Relaxed crystal structures

MgZn4Te5 (P3m1), relaxed in r2SCAN+rVV10:
{"group": "P3m1", "cell": {"a": 4.33, "c": 35.871}, "sites": [["Mg", "1a", 0, 0, 0], ["Mg", "1a", 0, 0, 0.206], ["Zn", "1a", 0, 0, 0.4065], ["Zn", "1a", 0, 0, 0.6025], ["Zn", "1a", 0, 0, 0.7985], ["Zn", "1b", "1/3", "2/3", 0.1025], ["Zn", "1b", "1/3", "2/3", 0.3086], ["Zn", "1b", "1/3", "2/3", 0.5045], ["Zn", "1b", "1/3", "2/3", 0.7005], ["Zn", "1b", "1/3", "2/3", 0.8964], ["Te", "1a", 0, 0, 0.0778], ["Te", "1a", 0, 0, 0.2838], ["Te", "1a", 0, 0, 0.4801], ["Te", "1a", 0, 0, 0.6761], ["Te", "1a", 0, 0, 0.8721], ["Te", "1b", "1/3", "2/3", 0.1759], ["Te", "1b", "1/3", "2/3", 0.3821], ["Te", "1b", "1/3", "2/3", 0.5781], ["Te", "1b", "1/3", "2/3", 0.7741], ["Te", "1b", "1/3", "2/3", 0.9699]]}

MgZn4Te5 (I-4), relaxed in r2SCAN+rVV10:
{"group": "I-4", "cell": {"a": 9.723, "c": 6.159}, "sites": [["Mg", "2a", 0, 0, 0], ["Zn", "8g", 0.1967, 0.4003, -0.0008], ["Te", "2c", 0, 0.5, 0.25], ["Te", "8g", 0.2064, 0.8957, 0.2619]]}

Zn2GeTe4 (I-4), relaxed in r2SCAN+rVV10:
{"group": "I-4", "cell": {"a": 5.909, "c": 11.866}, "sites": [["Ge", "2a", 0, 0, 0], ["Zn", "2b", 0, 0, 0.5], ["Zn", "2c", 0, 0.5, 0.25], ["Te", "8g", 0.2653, 0.2263, 0.1347]]}

CdZn2Te3 (Cc), relaxed in r2SCAN+rVV10:
{"group": "Cc", "cell": {"a": 7.614, "b": 13.23, "c": 7.596, "beta": 109.18}, "sites": [["Cd", "4a", 0, 0.086, 0], ["Zn", "4a", 0.0006, 0.4169, 0.0019], ["Zn", "4a", 0.0008, 0.2542, 0.5026], ["Te", "4a", 0.1092, 0.4183, 0.3699], ["Te", "4a", 0.133, 0.2598, 0.8716], ["Te", "4a", 0.1357, 0.0927, 0.3904]]}

HgZn3Te4 (Pmn21), relaxed in r2SCAN+rVV10:
{"group": "Pmn2_1", "cell": {"a": 8.719, "b": 7.549, "c": 7.193}, "sites": [["Hg", "2a", 0, 0.1658, 0], ["Zn", "2a", 0, 0.8273, 0.4953], ["Zn", "4b", 0.2496, 0.335, 0.4935], ["Te", "2a", 0, 0.1617, 0.3906], ["Te", "2a", 0, 0.8155, 0.8617], ["Te", "4b", 0.2388, 0.6594, 0.3604]]}

HgZn3Te4 (I-42m), relaxed in r2SCAN+rVV10:
{"group": "I-42m", "cell": {"a": 6.196, "c": 12.333}, "sites": [["Hg", "2a", 0, 0, 0], ["Zn", "2b", 0, 0, 0.5], ["Zn", "4d", 0, 0.5, 0.25], ["Te", "8i", 0.2628, 0.2628, 0.1304]]}

MgZn2Te3 (Cc), relaxed in r2SCAN+rVV10:
{"group": "Cc", "cell": {"a": 7.594, "b": 13.187, "c": 7.57, "beta": 109.24}, "sites": [["Mg", "4a", 0, 0.0854, 0], ["Zn", "4a", 0.0005, 0.2537, 0.4993], ["Zn", "4a", 0.0011, 0.417, -0.0005], ["Te", "4a", 0.3681, 0.4094, 0.1139], ["Te", "4a", 0.3702, 0.2424, 0.6284], ["Te", "4a", 0.3875, 0.082, 0.1295]]}
